Relaxed crystal structures

Ca4Ta2O9 (P21/c), relaxed in HSE06:
{"group": "P2_1/c", "cell": {"a": 9.813, "b": 5.524, "c": 17.066, "beta": 124.1}, "sites": [["Ca", "2a", 0, 0, 0], ["Ca", "2d", 0.5, 0, 0.5], ["Ca", "4e", 0.0477, 0.0188, 0.3952], ["Ca", "4e", 0.2848, 0.5032, 0.7705], ["Ca", "4e", 0.3788, 0.0171, 0.0728], ["Ta", "4e", 0.1741, 0.5076, 0.3357], ["Ta", "4e", 0.3321, 0.5103, 0.1641], ["O", "4e", 0.0454, 0.7003, 0.7498], ["O", "4e", 0.123, 0.6139, 0.4235], ["O", "4e", 0.1731, 0.1708, 0.5538], ["O", "4e", 0.1982, 0.7051, 0.629], ["O", "4e", 0.2233, 0.0917, 0.7347], ["O", "4e", 0.2638, 0.2106, 0.403], ["O", "4e", 0.3772, 0.6781, 0.3983], ["O", "4e", 0.443, 0.6166, 0.107], ["O", "4e", 0.4802, 0.2098, 0.218]]}

Sr4Nb2O9 (P21/c), relaxed in HSE06:
{"group": "P2_1/c", "cell": {"a": 10.131, "b": 5.77, "c": 17.801, "beta": 123.9}, "sites": [["Sr", "2a", 0, 0, 0], ["Sr", "2d", 0.5, 0, 0.5], ["Sr", "4e", 0.0467, 0.0169, 0.3911], ["Sr", "4e", 0.2765, 0.4976, 0.7658], ["Sr", "4e", 0.3947, 0.0085, 0.0866], ["Nb", "4e", 0.1758, 0.5108, 0.3359], ["Nb", "4e", 0.3309, 0.5066, 0.164], ["O", "4e", 0.039, 0.7196, 0.7527], ["O", "4e", 0.118, 0.5936, 0.4169], ["O", "4e", 0.1777, 0.1696, 0.5631], ["O", "4e", 0.2052, 0.7149, 0.6275], ["O", "4e", 0.2343, 0.0666, 0.7391], ["O", "4e", 0.2638, 0.2224, 0.395], ["O", "4e", 0.3657, 0.6798, 0.3962], ["O", "4e", 0.437, 0.5963, 0.1078], ["O", "4e", 0.4805, 0.2365, 0.225]]}

Mg4Ta2O9 (P21/c), relaxed in HSE06:
{"group": "P2_1/c", "cell": {"a": 9.3, "b": 5.152, "c": 16.198, "beta": 125.6}, "sites": [["Mg", "2a", 0, 0, 0], ["Mg", "2d", 0.5, 0, 0.5], ["Mg", "4e", 0.0585, 0.0114, 0.3984], ["Mg", "4e", 0.2822, 0.4961, 0.7707], ["Mg", "4e", 0.3751, 0.0094, 0.073], ["Ta", "4e", 0.1818, 0.5076, 0.3405], ["Ta", "4e", 0.3262, 0.5104, 0.1588], ["O", "4e", 0.0628, 0.6793, 0.7486], ["O", "4e", 0.1381, 0.6332, 0.4363], ["O", "4e", 0.1576, 0.1758, 0.5366], ["O", "4e", 0.1945, 0.6781, 0.6311], ["O", "4e", 0.2012, 0.1211, 0.7237], ["O", "4e", 0.2628, 0.1785, 0.4056], ["O", "4e", 0.4045, 0.6718, 0.4069], ["O", "4e", 0.4577, 0.6333, 0.1082], ["O", "4e", 0.4723, 0.179, 0.2089]]}

Mg4Nb2O9 (P21/c), relaxed in HSE06:
{"group": "P2_1/c", "cell": {"a": 9.305, "b": 5.147, "c": 16.164, "beta": 125.64}, "sites": [["Mg", "2a", 0, 0, 0], ["Mg", "2d", 0.5, 0, 0.5], ["Mg", "4e", 0.0564, 0.0135, 0.3933], ["Mg", "4e", 0.2815, 0.4949, 0.7689], ["Mg", "4e", 0.3737, 0.005, 0.0753], ["Nb", "4e", 0.1862, 0.5089, 0.3419], ["Nb", "4e", 0.3244, 0.5074, 0.1564], ["O", "4e", 0.063, 0.6871, 0.7469], ["O", "4e", 0.1388, 0.6334, 0.4357], ["O", "4e", 0.1578, 0.176, 0.5342], ["O", "4e", 0.1984, 0.6761, 0.6301], ["O", "4e", 0.2004, 0.1218, 0.7219], ["O", "4e", 0.2629, 0.1764, 0.403], ["O", "4e", 0.4072, 0.6673, 0.4078], ["O", "4e", 0.4577, 0.6306, 0.1076], ["O", "4e", 0.473, 0.1829, 0.2098]]}

Sr4Nb2O9 (P21/c), relaxed in HSEsol:
{"group": "P2_1/c", "cell": {"a": 10.032, "b": 5.717, "c": 17.618, "beta": 123.94}, "sites": [["Sr", "2a", 0, 0, 0], ["Sr", "2d", 0.5, 0, 0.5], ["Sr", "4e", 0.0467, 0.0176, 0.393], ["Sr", "4e", 0.2763, 0.4976, 0.7661], ["Sr", "4e", 0.3913, 0.0115, 0.0829], ["Nb", "4e", 0.1736, 0.5098, 0.3349], ["Nb", "4e", 0.3328, 0.5085, 0.1652], ["O", "4e", 0.0366, 0.7139, 0.7519], ["O", "4e", 0.1172, 0.5973, 0.4172], ["O", "4e", 0.1775, 0.1687, 0.5627], ["O", "4e", 0.2045, 0.7141, 0.6278], ["O", "4e", 0.2338, 0.0665, 0.7394], ["O", "4e", 0.2645, 0.2241, 0.3973], ["O", "4e", 0.3652, 0.6818, 0.3955], ["O", "4e", 0.4383, 0.5992, 0.1081], ["O", "4e", 0.481, 0.2317, 0.2246]]}

Ba4Ta2O9 (C2/c), relaxed in HSE06:
{"group": "C2/c", "cell": {"a": 10.288, "b": 5.964, "c": 16.348, "beta": 90.08}, "sites": [["Ba", "4a", 0, 0, 0], ["Ba", "4e", 0, 0.0026, 0.25], ["Ba", "8f", 0.1664, 0.4973, 0.6181], ["Ta", "8f", 0.167, 0.4973, 0.8304], ["O", "4e", 0, 0.4706, 0.25], ["O", "8f", 0.0653, 0.2834, 0.8868], ["O", "8f", 0.1132, 0.2516, 0.3915], ["O", "8f", 0.1772, 0.0547, 0.1115], ["O", "8f", 0.2358, 0.2301, 0.7489]]}
